Relaxed structures from a DFT study of MeCpH adsorbed on bare Cu(111)

They can include metastable forms and reference structures, such as a clean host or a free molecule. Learned potentials proposed many of the starting structures, and made any amorphous part.

A slab (C6Cu64H8), relaxed in r2SCAN+rVV10 with the first 32 atoms held:
78
Lattice="10.07 0 0 -5.035 8.7209 0 0 0 27" pbc="T T F"
Cu 0 1.454 5
Cu 2.518 1.454 5
Cu 5.035 1.454 5
Cu 7.553 1.454 5
Cu -1.259 3.634 5
Cu 1.259 3.634 5
Cu 3.776 3.634 5
Cu 6.294 3.634 5
Cu -2.518 5.814 5
Cu 0 5.814 5
Cu 2.518 5.814 5
Cu 5.035 5.814 5
Cu -3.776 7.994 5
Cu -1.259 7.994 5
Cu 1.259 7.994 5
Cu 3.776 7.994 5
Cu 1.259 0.727 7.056
Cu 3.776 0.727 7.056
Cu 6.294 0.727 7.056
Cu 8.811 0.727 7.056
Cu 0 2.907 7.056
Cu 2.518 2.907 7.056
Cu 5.035 2.907 7.056
Cu 7.553 2.907 7.056
Cu -1.259 5.087 7.056
Cu 1.259 5.087 7.056
Cu 3.776 5.087 7.056
Cu 6.294 5.087 7.056
Cu -2.518 7.267 7.056
Cu 0 7.267 7.056
Cu 2.518 7.267 7.056
Cu 5.035 7.267 7.056
Cu 2.477 0.018 9.082
Cu 5.001 0.022 9.091
Cu 7.52 0.018 9.085
Cu 10.03 0.02 9.085
Cu 1.223 2.197 9.079
Cu 3.74 2.201 9.093
Cu 6.256 2.2 9.093
Cu 8.773 2.214 9.115
Cu 2.484 4.384 9.082
Cu 5 4.385 9.085
Cu 7.528 4.375 9.113
Cu -1.276 6.553 9.121
Cu 1.203 6.553 9.127
Cu 3.736 6.562 9.089
Cu 6.257 6.562 9.085
Cu -0.052 4.395 9.156
Cu -0.039 1.466 11.104
Cu 2.475 1.475 11.124
Cu 4.986 1.485 11.138
Cu 7.494 1.468 11.117
Cu 1.252 3.631 11.078
Cu 3.741 3.659 11.122
Cu 6.224 3.653 11.108
Cu 2.485 5.841 11.114
Cu 4.983 5.843 11.125
Cu -2.59 5.856 11.091
Cu -3.829 8.026 11.118
Cu 1.218 8.045 11.11
Cu 3.73 8.02 11.123
Cu -1.312 8.058 11.094
Cu -1.323 3.631 11.222
Cu -0.033 5.854 11.299
H 1.581 3.793 13.414
C -1.032 5.696 13.385
H -1.638 6.595 13.403
C 0.352 5.652 13.483
H 7.445 4.115 13.618
C -1.569 4.349 13.577
H 0.071 1.437 13.733
H 0.98 6.516 13.658
C -0.55 3.485 13.868
C 0.734 4.263 13.933
H 8.424 1.661 14.1
C -0.647 2.062 14.277
H 1.042 4.323 14.99
H -0.411 1.96 15.342

A slab (C6Cu64H8), relaxed in r2SCAN+rVV10 with the first 32 atoms held:
78
Lattice="10.07 0 0 -5.035 8.7209 0 0 0 27" pbc="T T F"
Cu 0 1.454 5
Cu 2.518 1.454 5
Cu 5.035 1.454 5
Cu 7.553 1.454 5
Cu -1.259 3.634 5
Cu 1.259 3.634 5
Cu 3.776 3.634 5
Cu 6.294 3.634 5
Cu -2.518 5.814 5
Cu 0 5.814 5
Cu 2.518 5.814 5
Cu 5.035 5.814 5
Cu -3.776 7.994 5
Cu -1.259 7.994 5
Cu 1.259 7.994 5
Cu 3.776 7.994 5
Cu 1.259 0.727 7.056
Cu 3.776 0.727 7.056
Cu 6.294 0.727 7.056
Cu 8.811 0.727 7.056
Cu 0 2.907 7.056
Cu 2.518 2.907 7.056
Cu 5.035 2.907 7.056
Cu 7.553 2.907 7.056
Cu -1.259 5.087 7.056
Cu 1.259 5.087 7.056
Cu 3.776 5.087 7.056
Cu 6.294 5.087 7.056
Cu -2.518 7.267 7.056
Cu 0 7.267 7.056
Cu 2.518 7.267 7.056
Cu 5.035 7.267 7.056
Cu 2.475 0.019 9.082
Cu 4.996 0.02 9.089
Cu 7.518 0.018 9.088
Cu 10.034 0.024 9.087
Cu 1.221 2.227 9.125
Cu 3.738 2.198 9.089
Cu 6.256 2.201 9.095
Cu 8.775 2.197 9.084
Cu 2.463 4.37 9.117
Cu 4.998 4.387 9.082
Cu 7.514 4.383 9.08
Cu -1.283 6.553 9.117
Cu 1.208 6.554 9.114
Cu 3.737 6.562 9.086
Cu 6.256 6.567 9.084
Cu -0.02 4.387 9.163
Cu -0.057 1.469 11.11
Cu 2.483 1.462 11.109
Cu 4.988 1.477 11.135
Cu 7.493 1.471 11.122
Cu -1.355 3.639 11.081
Cu 3.76 3.646 11.091
Cu 6.235 3.658 11.124
Cu -2.588 5.84 11.102
Cu 4.99 5.843 11.119
Cu 2.491 5.853 11.091
Cu -3.828 8.023 11.121
Cu -1.318 8.04 11.114
Cu 1.209 8.042 11.104
Cu 3.73 8.024 11.124
Cu -0.072 5.869 11.235
Cu 1.216 3.639 11.3
H -1.356 3.287 13.405
C 1.591 4.622 13.378
H 2.672 4.704 13.403
C 0.866 3.441 13.479
C 0.685 5.756 13.554
H 1.007 6.79 13.601
H 1.305 2.47 13.666
H -2.667 5.765 13.725
C -0.574 5.3 13.835
C -0.531 3.8 13.919
H -1.622 7.156 14.052
C -1.761 6.092 14.248
H -0.636 3.519 14.981
H -1.947 5.954 15.32

A slab (C6Cu64H8), relaxed in r2SCAN+rVV10 with the first 32 atoms held:
78
Lattice="10.07 0 0 -5.035 8.7209 0 0 0 27" pbc="T T F"
Cu 0 1.454 5
Cu 2.518 1.454 5
Cu 5.035 1.454 5
Cu 7.553 1.454 5
Cu -1.259 3.634 5
Cu 1.259 3.634 5
Cu 3.776 3.634 5
Cu 6.294 3.634 5
Cu -2.518 5.814 5
Cu 0 5.814 5
Cu 2.518 5.814 5
Cu 5.035 5.814 5
Cu -3.776 7.994 5
Cu -1.259 7.994 5
Cu 1.259 7.994 5
Cu 3.776 7.994 5
Cu 1.259 0.727 7.056
Cu 3.776 0.727 7.056
Cu 6.294 0.727 7.056
Cu 8.811 0.727 7.056
Cu 0 2.907 7.056
Cu 2.518 2.907 7.056
Cu 5.035 2.907 7.056
Cu 7.553 2.907 7.056
Cu -1.259 5.087 7.056
Cu 1.259 5.087 7.056
Cu 3.776 5.087 7.056
Cu 6.294 5.087 7.056
Cu -2.518 7.267 7.056
Cu 0 7.267 7.056
Cu 2.518 7.267 7.056
Cu 5.035 7.267 7.056
Cu 2.476 0.017 9.081
Cu 5 0.022 9.091
Cu 7.521 0.018 9.082
Cu 10.029 0.021 9.084
Cu 1.223 2.198 9.078
Cu 3.739 2.201 9.093
Cu 6.255 2.2 9.091
Cu 8.771 2.219 9.121
Cu 2.483 4.383 9.082
Cu 4.999 4.386 9.083
Cu 7.53 4.372 9.117
Cu -1.276 6.552 9.12
Cu 1.203 6.553 9.124
Cu 3.735 6.562 9.088
Cu 6.257 6.561 9.084
Cu -0.056 4.393 9.164
Cu -0.039 1.465 11.101
Cu 2.474 1.473 11.123
Cu 4.983 1.484 11.139
Cu 7.487 1.464 11.11
Cu 1.253 3.63 11.078
Cu 6.215 3.65 11.103
Cu 3.738 3.659 11.122
Cu 2.486 5.841 11.114
Cu 4.98 5.843 11.123
Cu -2.593 5.858 11.087
Cu -3.831 8.027 11.118
Cu 1.219 8.046 11.108
Cu 3.729 8.019 11.12
Cu -1.313 8.058 11.093
Cu -1.329 3.626 11.264
Cu -0.028 5.86 11.29
C -1.011 5.746 13.344
H 1.454 3.625 13.381
C 0.366 5.572 13.45
H -1.534 6.693 13.406
H 7.33 4.312 13.541
C -1.667 4.445 13.47
H -0.261 1.371 13.731
C -0.725 3.473 13.717
H 1.065 6.37 13.661
H 8.091 1.744 13.926
C 0.615 4.143 13.863
C -0.97 2.077 14.173
H 0.86 4.148 14.94
H -0.843 2.021 15.262

A slab (C6Cu64H8), relaxed in rev-vdW-DF2 with the first 32 atoms held:
78
Lattice="10.204 0 0 -5.102 8.8369 0 0 0 27.3591" pbc="T T F"
Cu 0 1.473 5.066
Cu 2.551 1.473 5.066
Cu 5.102 1.473 5.066
Cu 7.653 1.473 5.066
Cu -1.276 3.682 5.066
Cu 1.276 3.682 5.066
Cu 3.826 3.682 5.066
Cu 6.378 3.682 5.066
Cu -2.551 5.891 5.066
Cu 0 5.891 5.066
Cu 2.551 5.891 5.066
Cu 5.102 5.891 5.066
Cu -3.826 8.1 5.066
Cu -1.276 8.1 5.066
Cu 1.276 8.1 5.066
Cu 3.826 8.1 5.066
Cu 1.276 0.737 7.15
Cu 3.826 0.737 7.15
Cu 6.378 0.737 7.15
Cu 8.928 0.737 7.15
Cu 0 2.946 7.15
Cu 2.551 2.946 7.15
Cu 5.102 2.946 7.15
Cu 7.653 2.946 7.15
Cu -1.276 5.155 7.15
Cu 1.276 5.155 7.15
Cu 3.826 5.155 7.15
Cu 6.378 5.155 7.15
Cu -2.551 7.364 7.15
Cu 0 7.364 7.15
Cu 2.552 7.364 7.15
Cu 5.102 7.364 7.15
Cu 2.512 0.017 9.203
Cu 5.069 0.02 9.21
Cu 7.621 0.017 9.207
Cu 10.166 0.018 9.207
Cu 1.241 2.224 9.198
Cu 3.792 2.228 9.213
Cu 6.342 2.227 9.214
Cu 8.893 2.233 9.219
Cu 2.52 4.44 9.201
Cu 5.068 4.44 9.208
Cu 7.624 4.434 9.219
Cu -1.291 6.638 9.242
Cu 1.221 6.638 9.246
Cu 3.789 6.648 9.21
Cu 6.341 6.649 9.204
Cu -0.044 4.457 9.262
Cu 1.262 3.679 11.225
Cu -2.617 5.919 11.239
Cu -1.324 8.155 11.244
Cu -0.038 1.487 11.259
Cu 2.51 1.493 11.276
Cu 5.059 1.501 11.284
Cu 7.606 1.49 11.273
Cu -1.333 3.682 11.303
Cu 3.792 3.704 11.272
Cu 6.321 3.701 11.266
Cu 2.522 5.913 11.258
Cu 5.055 5.916 11.277
Cu -3.873 8.127 11.27
Cu 1.238 8.145 11.257
Cu 3.785 8.124 11.275
Cu -0.033 5.917 11.466
H 1.673 4.025 13.637
H -1.657 6.662 13.642
C -0.999 5.794 13.706
C 0.385 5.835 13.757
H 0.981 6.744 13.832
H 0.245 1.623 13.986
H 7.705 4.128 14.021
C -1.453 4.436 13.998
C 0.866 4.487 14.239
C -0.381 3.649 14.307
H 8.815 1.787 14.676
C -0.376 2.212 14.686
H 1.295 4.605 15.255
H 0.06 2.068 15.689

A slab (C6Cu64H8), relaxed in vdW-DF2 with the first 32 atoms held:
78
Lattice="10.6168 0 0 -5.3084 9.1944 0 0 0 28.4661" pbc="T T F"
Cu 0 1.533 5.271
Cu 2.655 1.533 5.271
Cu 5.308 1.533 5.271
Cu 7.963 1.533 5.271
Cu -1.327 3.831 5.271
Cu 1.327 3.831 5.271
Cu 3.981 3.831 5.271
Cu 6.636 3.831 5.271
Cu -2.655 6.13 5.271
Cu 0 6.13 5.271
Cu 2.655 6.13 5.271
Cu 5.308 6.13 5.271
Cu -3.981 8.428 5.271
Cu -1.327 8.428 5.271
Cu 1.327 8.428 5.271
Cu 3.981 8.428 5.271
Cu 1.327 0.766 7.439
Cu 3.981 0.766 7.439
Cu 6.636 0.766 7.439
Cu 9.289 0.766 7.439
Cu 0 3.065 7.439
Cu 2.655 3.065 7.439
Cu 5.308 3.065 7.439
Cu 7.963 3.065 7.439
Cu -1.327 5.363 7.439
Cu 1.327 5.363 7.439
Cu 3.981 5.363 7.439
Cu 6.636 5.363 7.439
Cu -2.655 7.662 7.439
Cu 0 7.662 7.439
Cu 2.655 7.662 7.439
Cu 5.308 7.662 7.439
Cu 2.629 0.015 9.584
Cu 5.286 0.016 9.587
Cu 7.941 0.014 9.586
Cu 10.593 0.013 9.585
Cu 1.305 2.311 9.58
Cu 3.958 2.313 9.588
Cu 6.611 2.313 9.588
Cu 9.266 2.313 9.589
Cu -0.027 4.617 9.601
Cu 2.634 4.613 9.581
Cu 5.285 4.613 9.586
Cu 7.94 4.609 9.588
Cu -1.346 6.91 9.592
Cu 1.301 6.91 9.594
Cu 3.959 6.911 9.586
Cu 6.609 6.912 9.582
Cu -0.019 1.543 11.734
Cu 2.631 1.547 11.745
Cu 7.938 1.546 11.741
Cu 5.284 1.55 11.748
Cu -1.356 3.84 11.746
Cu 1.315 3.838 11.716
Cu 3.96 3.847 11.744
Cu 6.607 3.846 11.74
Cu -2.688 6.149 11.719
Cu 2.637 6.145 11.734
Cu 5.284 6.146 11.746
Cu -4.005 8.444 11.743
Cu 3.959 8.443 11.744
Cu -1.354 8.455 11.732
Cu 1.307 8.451 11.738
Cu -0.019 6.154 11.768
H 1.45 4.141 14.513
H -0.067 1.732 14.727
H -1.587 6.905 14.811
H 8.003 4.425 15.034
C -0.996 6.011 14.954
H 1.047 6.782 15.026
C -1.557 4.656 15.081
C 0.356 5.953 15.06
C -0.557 3.758 15.28
C 0.764 4.512 15.29
H 8.922 1.934 15.391
C -0.66 2.274 15.474
H 1.294 4.385 16.243
H -0.279 1.973 16.456

The free adsorbate (C6H8), relaxed in rev-vdW-DF2:
14
C6H8
C -1.975 0.099 -0.261
C -0.497 0.141 -0.078
C 0.323 1.22 -0.087
C 1.705 0.797 0.133
C 1.745 -0.546 0.278
C 0.349 -1.084 0.158
H -2.386 1.105 -0.421
H -2.259 -0.523 -1.126
H -2.481 -0.337 0.616
H 0.006 2.253 -0.236
H 2.559 1.472 0.171
H 2.625 -1.161 0.455
H 0.253 -1.81 -0.67
H 0.033 -1.627 1.068

The free adsorbate (C6H8), relaxed in vdW-DF2:
14
C6H8
C -1.989 0.102 -0.263
C -0.499 0.145 -0.078
C 0.322 1.223 -0.087
C 1.714 0.798 0.134
C 1.758 -0.546 0.28
C 0.35 -1.095 0.159
H -2.395 1.102 -0.426
H -2.269 -0.52 -1.12
H -2.489 -0.327 0.612
H 0.012 2.249 -0.234
H 2.558 1.471 0.171
H 2.631 -1.155 0.454
H 0.257 -1.813 -0.666
H 0.038 -1.633 1.064
